Relaxed structures from a DFT study of randomly placed Ti atoms on Ta sites in TaC (Fm-3m); 2.9 per 100 lattice sites, or 6% of the Ta sites

They can include metastable forms, forms that only their symmetry keeps from distorting, and reference structures, such as a clean host or a free molecule. Many lattices were held, and may come from another functional. Learned potentials proposed many of the starting structures, and made any amorphous part.

A periodic cell (104 C, 98 Ta and 6 Ti atoms), relaxed in PBEsol with the lattice free:
208
Lattice="6.6615 -8.8784 6.6601 -11.082 -6.6412 0.0029 4.4408 -6.6498 -11.0878" pbc="T T T"
C -4.422 -15.493 -8.863
Ti -4.423 -13.293 -8.867
C -2.225 -13.298 -8.865
Ta 0.015 -13.297 -8.866
C -4.43 -11.092 -8.871
Ta -2.226 -11.089 -8.868
C 0.006 -11.079 -8.865
Ta 2.23 -11.083 -8.866
C -2.216 -8.863 -8.869
Ta 0.005 -8.855 -8.855
C 2.229 -8.862 -8.869
Ta 4.457 -8.852 -8.869
Ta 2.206 -6.645 -8.86
C 4.456 -6.649 -8.871
Ta -4.408 -15.515 -6.654
C -4.421 -13.298 -6.667
Ta -2.221 -13.294 -6.66
C -6.646 -11.077 -6.651
Ta -4.423 -11.089 -6.663
C -4.424 -8.863 -6.654
Ta -2.195 -8.853 -6.651
Ta 2.214 -8.854 -6.654
C 2.209 -6.652 -6.651
Ta 4.46 -6.656 -6.663
Ti 0.007 -6.647 -6.651
Ta 2.209 -4.448 -6.652
Ti -2.189 -17.742 -6.644
C -0.002 -17.748 -6.643
C -2.201 -15.536 -6.645
Ta 0.003 -15.522 -6.65
C 2.225 -15.523 -6.643
C 0.008 -13.305 -6.646
Ta 2.231 -13.302 -6.645
C 4.45 -13.301 -6.647
Ta 6.672 -13.292 -6.646
C -2.205 -11.077 -6.65
Ta 0.013 -11.09 -6.649
C 2.225 -11.08 -6.644
Ta 4.438 -11.084 -6.649
C 6.685 -11.087 -6.649
C 4.443 -8.869 -6.647
C 0.01 -8.847 -6.647
Ta 8.892 -13.299 -4.452
C 0.007 -6.65 -4.452
Ta 0.029 -22.16 -4.424
Ta 2.223 -19.964 -4.426
C 0.017 -19.949 -4.443
C -2.201 -17.734 -4.446
Ta 0.005 -17.734 -4.439
C 2.231 -17.739 -4.427
Ta 4.452 -17.737 -4.428
C 6.669 -17.739 -4.423
C -4.421 -15.514 -4.429
Ta -2.193 -15.526 -4.431
C 0.014 -15.521 -4.413
Ta 2.222 -15.52 -4.417
C 4.447 -15.522 -4.423
Ta 6.666 -15.523 -4.434
C 8.886 -15.521 -4.425
Ta -4.423 -13.297 -4.425
C -2.206 -13.303 -4.434
Ta 0.011 -13.313 -4.42
C 2.229 -13.301 -4.428
Ta 4.448 -13.306 -4.428
C 6.669 -13.307 -4.427
Ta -6.64 -11.077 -4.432
C -4.424 -11.082 -4.435
Ta -2.209 -11.082 -4.43
C 0.01 -11.085 -4.431
Ta 2.228 -11.075 -4.417
C 4.45 -11.087 -4.432
Ta 6.676 -11.091 -4.441
C -6.646 -8.859 -4.436
Ta -4.429 -8.866 -4.436
C -2.206 -8.866 -4.431
Ta 0.02 -8.857 -4.434
C 2.227 -8.869 -4.414
Ta 4.433 -8.871 -4.42
Ta 2.218 -6.661 -4.434
C 4.441 -6.654 -4.438
C -4.428 -6.646 -4.437
Ta -2.203 -6.648 -4.446
Ta 0.004 -4.442 -4.448
C 2.222 -4.436 -4.432
Ta 0.029 -19.968 -2.205
Ta -2.187 -17.727 -2.206
C 0.017 -17.722 -2.215
Ta 2.218 -17.723 -2.21
Ta -4.419 -15.518 -2.211
C -2.184 -15.521 -2.213
Ti 0.009 -15.522 -2.214
C 2.215 -15.523 -2.209
Ta 4.468 -15.523 -2.199
C 6.669 -15.524 -2.191
C -4.422 -13.303 -2.212
Ta -2.19 -13.313 -2.214
C 0.015 -13.319 -2.212
Ta 2.217 -13.322 -2.212
C 4.445 -13.305 -2.211
Ta 6.669 -13.313 -2.2
C 8.889 -13.307 -2.216
C -6.644 -11.082 -2.215
Ta -4.425 -11.083 -2.213
C -2.202 -11.086 -2.213
Ta 0.021 -11.069 -2.214
C 2.228 -11.071 -2.212
Ta 4.435 -11.078 -2.214
C 6.666 -11.091 -2.214
C -8.863 -8.854 -2.212
Ta -6.645 -8.859 -2.214
C -4.428 -8.865 -2.214
Ta -2.215 -8.867 -2.213
C 0.029 -8.865 -2.216
Ti 2.23 -8.868 -2.213
C 4.425 -8.873 -2.213
C -2.207 -6.65 -2.218
Ta 0.018 -6.661 -2.212
C 2.223 -6.669 -2.217
Ta 4.427 -6.667 -2.217
C -6.652 -6.642 -2.212
Ta -4.429 -6.648 -2.215
Ta -2.214 -4.431 -2.217
C 0.005 -4.438 -2.217
Ta 2.222 -4.43 -2.214
Ta 0.003 -2.221 -2.22
C -2.202 -17.74 0.009
Ta 0.014 -17.727 -0.003
C -4.419 -15.515 0.008
Ta -2.189 -15.518 -0.002
C 0.014 -15.522 -0.013
Ta 2.217 -15.523 -0.002
C 4.467 -15.526 0.006
Ta -4.424 -13.301 0
C -2.207 -13.301 0.009
Ta 0.01 -13.316 -0.004
C 2.233 -13.305 0.005
Ta 4.462 -13.32 0.007
C 6.667 -13.327 0.006
Ta -6.643 -11.081 0
C -4.427 -11.085 0.012
Ta -2.21 -11.084 0.004
C 0.01 -11.089 0.004
Ta 2.23 -11.079 -0.008
C 4.448 -11.092 0.006
Ta 6.664 -11.086 0.007
C -6.646 -8.865 0.008
Ta -4.428 -8.868 0.007
C -2.206 -8.868 0.004
Ta 0.02 -8.868 -0.006
C 2.227 -8.871 -0.013
Ta 4.433 -8.869 -0.006
Ta -8.863 -8.848 0.016
Ta -2.212 -6.651 0.004
C 0.008 -6.65 0.004
Ta 2.229 -6.665 -0.006
C 4.444 -6.654 0.009
C -8.866 -6.642 0.021
Ta -6.659 -6.648 0.015
C -4.433 -6.648 0.004
C -6.654 -4.428 0
Ta -4.432 -4.427 0.005
C -2.212 -4.432 0.003
Ta 0.008 -4.432 0.009
C 2.224 -4.436 0.006
Ta -2.217 -2.213 0.003
C 0.002 -2.213 0
Ta -2.201 -17.737 2.225
Ta -4.423 -15.506 2.236
C -2.203 -15.519 2.223
Ta 0.015 -15.521 2.228
C -4.423 -13.299 2.244
Ta -2.217 -13.301 2.238
C 0.008 -13.306 2.223
Ta 2.229 -13.305 2.223
C 4.448 -13.309 2.225
C -6.644 -11.079 2.244
Ta -4.439 -11.092 2.247
C -2.211 -11.085 2.226
Ta 0.012 -11.089 2.225
C 2.229 -11.087 2.221
Ta 4.446 -11.091 2.227
C 6.664 -11.092 2.224
Ta -6.658 -8.863 2.235
C -4.431 -8.866 2.225
Ta -2.207 -8.867 2.222
C 0.01 -8.87 2.222
Ta 2.226 -8.87 2.23
C 4.443 -8.871 2.223
Ta 0.003 -6.652 2.223
C 2.227 -6.655 2.222
C -2.211 -6.65 2.223
Ta 4.452 -6.647 2.247
C 0.009 -4.43 2.224
Ta 2.232 -4.443 2.232
C -4.421 -15.496 4.447
Ta -2.219 -15.51 4.442
Ti -4.435 -13.287 4.446
C -2.228 -13.303 4.446
Ta 0.016 -13.306 4.443
C 2.231 -13.308 4.444
Ta -2.215 -11.099 4.444
C 0.007 -11.089 4.443
Ta 2.227 -11.091 4.443
C 4.447 -11.089 4.444
Ta 0.005 -8.871 4.445
C 2.231 -8.868 4.442
Ta 4.46 -8.867 4.444
C 4.459 -6.639 4.442

A periodic cell (104 C, 98 Ta and 6 Ti atoms), relaxed in PBEsol with the lattice free:
208
Lattice="-11.0811 0 -6.6447 -4.4462 8.8632 8.8826 4.4461 8.8627 -8.8822" pbc="T T T"
C -6.643 8.861 -13.307
Ta -4.423 8.851 -13.318
C -6.64 6.646 -11.093
Ta -4.427 6.645 -11.09
Ta -8.854 6.662 -11.076
C -8.861 8.868 -11.066
Ta -6.657 8.865 -11.08
C -4.425 8.86 -11.091
Ta -2.193 8.861 -11.082
C 0.013 8.863 -11.077
C -6.646 11.079 -11.086
Ta -4.428 11.075 -11.092
Ta -8.86 4.417 -8.88
C -6.643 4.434 -8.872
C -8.861 6.668 -8.869
Ta -6.658 6.659 -8.87
C -4.425 6.651 -8.873
Ta -2.192 6.658 -8.875
Ti -8.86 8.878 -8.855
C -6.664 8.865 -8.87
Ta -4.426 8.864 -8.872
C -2.187 8.864 -8.873
Ti 0.009 8.865 -8.874
C 2.211 8.86 -8.879
Ta -6.669 11.07 -8.859
C -4.43 11.075 -8.871
Ta -2.196 11.069 -8.873
Ta -8.873 13.296 -8.855
C -6.648 13.292 -8.87
C -8.862 11.065 -8.849
C -6.649 2.213 -6.654
C -8.865 4.432 -6.653
Ta -6.646 4.431 -6.653
C -4.428 4.432 -6.653
Ta -2.21 4.431 -6.655
C -6.647 6.65 -6.652
C -2.208 6.649 -6.654
C 2.23 6.647 -6.657
Ta -8.865 6.654 -6.661
Ta -4.429 6.651 -6.657
Ta 0.01 6.658 -6.668
Ta -11.057 8.875 -6.659
C -8.863 8.881 -6.665
Ta -6.67 8.873 -6.662
C -4.43 8.866 -6.657
Ta -2.195 8.864 -6.663
C 0.011 8.865 -6.671
Ta 2.215 8.862 -6.674
Ti -8.866 11.065 -6.66
C -6.668 11.08 -6.652
Ta -4.426 11.08 -6.653
C -2.21 11.079 -6.652
Ta 0.005 11.077 -6.657
C 2.224 11.076 -6.657
C -8.866 13.292 -6.652
Ta -6.674 13.293 -6.652
C -4.433 13.293 -6.651
C -6.668 15.507 -6.651
Ta -8.866 2.217 -6.643
C -11.062 11.082 -6.646
Ta -11.06 13.295 -6.643
Ta -2.198 13.294 -6.642
C -11.063 15.507 -6.647
Ti -8.865 15.515 -6.65
Ta -11.066 17.714 -6.645
C -8.869 11.079 -4.453
Ta -8.866 13.293 -4.453
Ta -11.083 2.214 -4.427
C -8.866 2.212 -4.428
Ta -6.648 2.214 -4.433
C -4.432 2.213 -4.432
C -11.089 4.43 -4.423
Ta -8.87 4.433 -4.429
C -6.65 4.431 -4.432
Ta -4.429 4.431 -4.429
C -2.208 4.43 -4.435
Ta 0.02 4.423 -4.439
Ta -11.084 6.646 -4.424
Ta -6.649 6.649 -4.432
C -4.43 6.648 -4.435
Ta -2.211 6.647 -4.432
C 0.009 6.647 -4.44
C -8.866 6.652 -4.433
C -11.083 8.864 -4.43
Ta -8.869 8.874 -4.436
C -6.649 8.865 -4.435
Ta -4.426 8.866 -4.438
C -2.205 8.866 -4.436
Ta 0.018 8.862 -4.422
Ta -11.082 11.078 -4.427
Ta -6.661 11.079 -4.445
C -4.43 11.082 -4.436
Ta -2.198 11.089 -4.43
C 0.007 11.096 -4.437
Ta 2.212 11.079 -4.432
C -11.083 13.294 -4.427
C -6.65 13.294 -4.432
Ta -4.433 13.296 -4.433
C -2.192 13.295 -4.433
Ti 0.006 13.293 -4.436
C 2.202 13.29 -4.433
Ta -11.072 15.511 -4.438
C -8.866 15.507 -4.45
Ta -6.662 15.509 -4.445
C -4.43 15.51 -4.431
C -6.652 2.215 -2.211
Ta -4.433 2.204 -2.202
C -2.211 2.215 -2.216
Ta 0.015 2.215 -2.229
Ta -11.086 4.431 -2.207
C -8.87 4.431 -2.207
Ta -6.655 4.431 -2.211
C -4.433 4.429 -2.212
Ta -2.212 4.433 -2.216
C 0.005 4.433 -2.218
C -11.094 6.648 -2.203
Ta -8.876 6.65 -2.208
C -6.653 6.648 -2.211
Ta -4.431 6.648 -2.214
C -2.21 6.65 -2.214
Ta 0.018 6.658 -2.219
Ta -11.101 8.871 -2.207
C -8.872 8.867 -2.211
Ta -6.649 8.865 -2.212
C -4.433 8.864 -2.215
Ta -2.218 8.864 -2.216
C 0.024 8.867 -2.219
Ti -13.3 11.078 -2.205
C -11.103 11.078 -2.211
Ta -8.866 11.081 -2.209
C -6.651 11.08 -2.216
Ta -4.437 11.08 -2.217
C -2.209 11.079 -2.215
Ta 0.028 11.08 -2.219
Ta -11.098 13.284 -2.208
C -8.871 13.293 -2.216
Ta -6.65 13.295 -2.21
C -4.428 13.298 -2.214
Ta -2.201 13.294 -2.225
C 0.005 13.293 -2.236
C -6.653 15.51 -2.215
Ta -4.435 15.52 -2.203
C -2.212 15.509 -2.213
Ta 0.016 15.5 -2.218
C -4.435 2.199 0.009
Ta -2.224 2.204 0.003
C -0.001 2.21 -0.002
Ta -8.87 4.427 0.013
C -6.652 4.428 0.013
Ta -4.435 4.435 0.004
C -2.221 4.429 0.008
Ta -0.004 4.429 0.004
C -13.309 6.647 0.035
Ta -11.105 6.646 0.024
C -8.877 6.646 0.012
Ta -6.654 6.646 0.008
C -4.435 6.648 0.01
C 0.001 6.65 0
Ta -2.214 6.651 0.006
Ta -13.308 8.863 0.014
C -11.09 8.862 0.012
Ta -8.871 8.862 0.009
C -6.653 8.863 0.009
Ta -4.435 8.863 0.009
C -2.21 8.867 0.005
C -13.307 11.074 -0.003
Ta -11.103 11.078 0.003
C -8.873 11.08 0.008
Ta -6.647 11.079 0.008
C -4.432 11.078 0.008
Ta -2.216 11.08 -0.001
Ta -8.871 13.298 0.008
C -6.651 13.298 0.008
Ta -4.432 13.291 0.003
C -2.21 13.295 0.003
C -4.433 15.53 0.006
Ta -2.229 15.516 0.006
C -4.438 4.429 2.245
Ta -2.233 4.429 2.236
Ta -8.873 6.643 2.231
C -6.656 6.647 2.23
Ta -4.44 6.637 2.24
C -2.222 6.648 2.224
C -13.31 8.844 2.232
Ta -11.107 8.852 2.232
C -8.878 8.86 2.228
Ta -6.656 8.863 2.23
C -4.436 8.861 2.228
Ta -2.218 8.875 2.233
Ta -8.878 11.077 2.226
C -6.653 11.079 2.23
Ta -4.425 11.08 2.237
C -2.216 11.08 2.238
C -4.436 13.298 2.223
Ta -2.22 13.286 2.234
Ta -6.644 6.638 4.449
C -4.438 6.629 4.449
Ta -2.234 6.632 4.44
Ta -8.873 8.86 4.444
Ta -4.431 8.875 4.446
C -2.226 8.878 4.443
Ta -6.663 11.078 4.449
C -4.42 11.08 4.445
C -2.222 13.279 4.441
C -11.094 8.862 4.455
C -6.655 8.862 4.453
Ta -6.672 8.862 6.68
C -4.447 8.86 6.664

A periodic cell (104 C, 98 Ta and 6 Ti atoms), relaxed in PBEsol with the lattice free:
208
Lattice="0.0001 -8.8713 8.8712 -4.4432 8.8762 8.8759 -13.3031 -2.2123 -2.2124" pbc="T T T"
C -13.302 -2.212 0.006
Ta -11.087 -2.211 0.008
C -8.87 -2.21 0.004
Ta -6.653 -2.214 0.025
C -6.654 0.005 0.021
Ta -4.452 0.005 0.011
C -13.305 -4.433 2.225
Ta -11.088 -4.431 2.224
C -8.848 -4.43 2.226
Ti -6.652 -4.438 2.223
Ta -13.305 -2.211 2.224
C -11.08 -2.213 2.224
Ta -8.845 -2.21 2.225
C -6.652 -2.214 2.221
Ta -4.46 -2.22 2.217
C -2.225 -2.221 2.219
Ta -0.001 -2.219 2.219
C -13.303 0.009 2.224
Ta -11.087 0.004 2.223
C -8.85 0.006 2.219
Ti -6.657 0.01 2.218
C -4.458 -0.001 2.217
Ta -2.216 -0.001 2.217
C -6.658 2.206 2.218
Ta -4.454 2.211 2.215
C -2.225 2.216 2.218
C -13.299 -6.647 4.443
Ta -6.669 -6.639 4.439
C -2.222 -4.455 4.434
Ta -13.306 -4.431 4.446
C -11.083 -4.429 4.444
Ta -8.857 -4.442 4.435
C -6.651 -4.433 4.423
Ta -4.438 -4.446 4.428
C -13.303 -2.212 4.443
Ta -11.085 -2.211 4.442
C -8.87 -2.216 4.443
Ta -6.654 -2.218 4.417
C -4.435 -2.22 4.437
Ta -2.217 -2.216 4.436
Ta -13.307 0.007 4.445
C -11.084 0.007 4.441
Ta -8.856 0.004 4.43
C -6.654 0 4.417
Ta -4.452 0.001 4.424
C -2.224 0.001 4.435
Ta -15.525 2.228 4.443
C -13.305 2.227 4.443
Ta -11.087 2.224 4.443
C -8.874 2.226 4.437
Ta -6.659 2.211 4.43
C -4.439 2.22 4.435
Ta -2.217 2.217 4.432
C -15.526 4.446 4.444
C -2.221 4.438 4.436
Ta -11.067 -6.647 4.453
C -8.868 -6.646 4.463
Ta -4.423 -6.654 6.642
C -2.219 -6.654 6.633
Ta -2.221 -4.447 6.64
C -13.3 -8.864 6.657
Ta -11.069 -8.852 6.659
Ta -6.665 -8.854 6.653
C -8.866 -8.843 6.662
Ta -13.313 -6.647 6.661
C -11.068 -6.645 6.661
Ti -8.866 -6.633 6.674
C -6.668 -6.649 6.656
C -13.297 -4.431 6.662
Ta -11.056 -4.439 6.67
C -8.868 -4.445 6.676
Ta -6.681 -4.443 6.671
C -4.446 -4.437 6.654
Ta -13.304 -2.213 6.664
C -11.085 -2.213 6.663
Ta -8.869 -2.22 6.666
C -6.657 -2.219 6.654
Ta -4.442 -2.22 6.658
C -2.222 -2.222 6.652
Ta -15.528 0.006 6.665
C -13.306 0.008 6.664
Ta -11.086 0.01 6.661
C -8.872 0.002 6.66
Ta -6.659 0 6.658
C -4.442 -0.001 6.652
Ta -2.221 -0.001 6.654
C -15.528 2.226 6.663
Ta -13.306 2.23 6.665
C -11.09 2.228 6.665
Ta -8.874 2.222 6.657
C -6.657 2.219 6.653
Ta -4.442 2.218 6.655
C -2.222 2.219 6.655
Ta -15.526 4.447 6.665
C -13.308 4.446 6.666
Ta -11.091 4.446 6.658
C -8.877 4.443 6.659
Ta -6.663 4.438 6.656
C -4.443 4.438 6.655
Ta -13.306 6.66 6.66
Ta -8.88 6.663 6.661
Ta -4.444 6.657 6.655
Ta -13.305 -8.862 8.876
C -11.083 -8.861 8.878
Ta -8.856 -8.859 8.875
C -2.223 -8.871 8.869
Ta 0 -8.869 8.871
C -4.442 -6.651 8.867
Ta -2.219 -6.655 8.875
C -13.297 -6.645 8.877
Ta -11.058 -6.636 8.868
C -8.869 -6.629 8.861
Ta -6.678 -6.65 8.873
Ta -13.313 -4.428 8.878
C -11.07 -4.429 8.878
Ti -8.87 -4.43 8.877
C -6.672 -4.434 8.875
Ta -4.431 -4.435 8.873
C -2.221 -4.438 8.868
Ta -15.526 -2.21 8.88
C -13.3 -2.211 8.882
Ta -11.062 -2.222 8.888
C -8.872 -2.232 8.891
Ta -6.684 -2.224 8.886
C -4.447 -2.219 8.874
Ta -2.221 -2.219 8.869
C -15.529 0.008 8.884
Ta -13.305 0.006 8.881
C -11.09 0.007 8.882
Ta -8.875 0 8.889
C -6.66 0.001 8.878
Ta -4.443 -0.002 8.873
C -2.222 0 8.874
Ta -15.529 2.227 8.884
C -13.31 2.227 8.882
Ta -11.091 2.236 8.893
C -8.875 2.222 8.881
Ta -6.661 2.221 8.872
C -4.444 2.219 8.878
C -15.526 4.445 8.884
Ta -13.297 4.448 8.897
C -11.094 4.447 8.901
Ta -8.891 4.439 8.886
C -6.664 4.439 8.88
Ta -4.444 4.438 8.874
C -8.878 6.66 8.877
Ta -6.662 6.657 8.875
C -4.443 6.658 8.876
Ta -8.861 -6.651 11.086
Ta -13.303 -6.642 11.093
C -11.083 -6.645 11.093
Ta -15.527 -4.425 11.097
C -13.3 -4.425 11.095
Ta -11.059 -4.417 11.086
C -8.87 -4.416 11.074
Ta -6.683 -4.422 11.077
C -4.447 -4.435 11.089
Ta -2.222 -4.438 11.09
C -15.53 -2.206 11.098
Ta -13.31 -2.208 11.101
C -11.071 -2.211 11.095
Ti -8.873 -2.225 11.08
C -6.675 -2.213 11.092
Ta -4.433 -2.217 11.088
C -2.221 -2.217 11.091
Ta -15.52 0.013 11.1
C -13.303 0.012 11.102
Ta -11.082 -0.004 11.099
C -8.878 -0.013 11.093
Ta -6.675 0.003 11.101
C -4.445 0.001 11.092
C -15.526 2.229 11.103
Ta -13.296 2.236 11.096
C -11.091 2.242 11.103
Ta -8.879 2.237 11.109
C -6.666 2.22 11.112
Ta -4.457 2.219 11.105
C -8.899 4.443 11.096
Ta -6.661 4.43 11.106
C -4.443 4.438 11.094
Ta -13.305 -4.424 13.312
C -11.089 -4.427 13.309
Ta -8.873 -4.418 13.305
C -6.658 -4.435 13.304
Ta -4.443 -4.434 13.305
Ta -15.525 -2.207 13.317
C -13.305 -2.204 13.316
Ta -11.078 -2.209 13.303
C -8.874 -2.21 13.289
Ta -6.673 -2.217 13.298
C -4.446 -2.213 13.307
C -15.53 0.011 13.317
Ta -13.308 0.023 13.329
C -11.09 0.013 13.314
Ta -8.867 0.005 13.3
C -6.66 0.023 13.309
Ta -4.453 0.014 13.31
C -8.863 2.222 13.313
Ti -6.663 2.223 13.309
C -4.461 2.222 13.311
Ta -4.454 4.428 13.314
C -15.526 -2.203 15.535
C -11.093 -2.204 15.535
C -6.662 -2.211 15.524
C -8.883 0.007 15.529
Ta -6.664 0.015 15.518
C -4.443 0.005 15.529
Ta -4.459 2.224 15.519
